Relaxed structures: FrNiH

In FrNiH, every Fr atom was replaced by Rb or Cs. Each began in the structure of FrNiH, and the atoms and the lattice relaxed within its symmetry.

RbNiH (Cmcm), spin-polarized, relaxed in PBEsol:
{"group": "Cmcm", "cell": {"a": 5.756, "b": 9.34, "c": 4.647}, "sites": [["H", "4c", 0, 0.1173, 0.25], ["Ni", "4a", 0, 0, 0], ["Rb", "4c", 0, 0.328, 0.75]]}

RbNiH (Cmcm), spin-polarized, relaxed in HSE06 (doubtful: the cells may be in different spin or electronic states, so their differences needn't come from the stated change):
{"group": "Cmcm", "cell": {"a": 5.81, "b": 10.113, "c": 4.735}, "sites": [["H", "4c", 0, 0.1112, 0.75], ["Ni", "4a", 0, 0, 0], ["Rb", "4c", 0, 0.3339, 0.25]]}

CsNiH (Cmcm), relaxed in PBEsol:
{"group": "Cmcm", "cell": {"a": 5.991, "b": 9.317, "c": 4.717}, "sites": [["Cs", "4c", 0, 0.3251, 0.75], ["H", "4c", 0, 0.1148, 0.25], ["Ni", "4a", 0, 0, 0]]}

CsNiH (Cmcm), relaxed in HSE06:
{"group": "Cmcm", "cell": {"a": 6.019, "b": 9.524, "c": 4.927}, "sites": [["Cs", "4c", 0, 0.3266, 0.75], ["H", "4c", 0, 0.1059, 0.25], ["Ni", "4a", 0, 0, 0]]}

CsNiH (Cmcm), held on the lattice of FrNiH, relaxed in r2SCAN:
{"group": "Cmcm", "cell": {"a": 6.246, "b": 9.905, "c": 4.732}, "sites": [["Cs", "4c", 0, 0.326, 0.75], ["H", "4c", 0, 0.1082, 0.25], ["Ni", "4a", 0, 0, 0]]}

CsNiH (Cmcm), held on the lattice of FrNiH, relaxed in PBEsol:
{"group": "Cmcm", "cell": {"a": 6.1, "b": 9.477, "c": 4.741}, "sites": [["Cs", "4c", 0, 0.3242, 0.75], ["H", "4c", 0, 0.1126, 0.25], ["Ni", "4a", 0, 0, 0]]}

CsNiH (Cmcm), held on the lattice of FrNiH, relaxed in HSE06:
{"group": "Cmcm", "cell": {"a": 6.144, "b": 9.647, "c": 4.966}, "sites": [["Cs", "4c", 0, 0.3268, 0.75], ["H", "4c", 0, 0.1039, 0.25], ["Ni", "4a", 0, 0, 0]]}
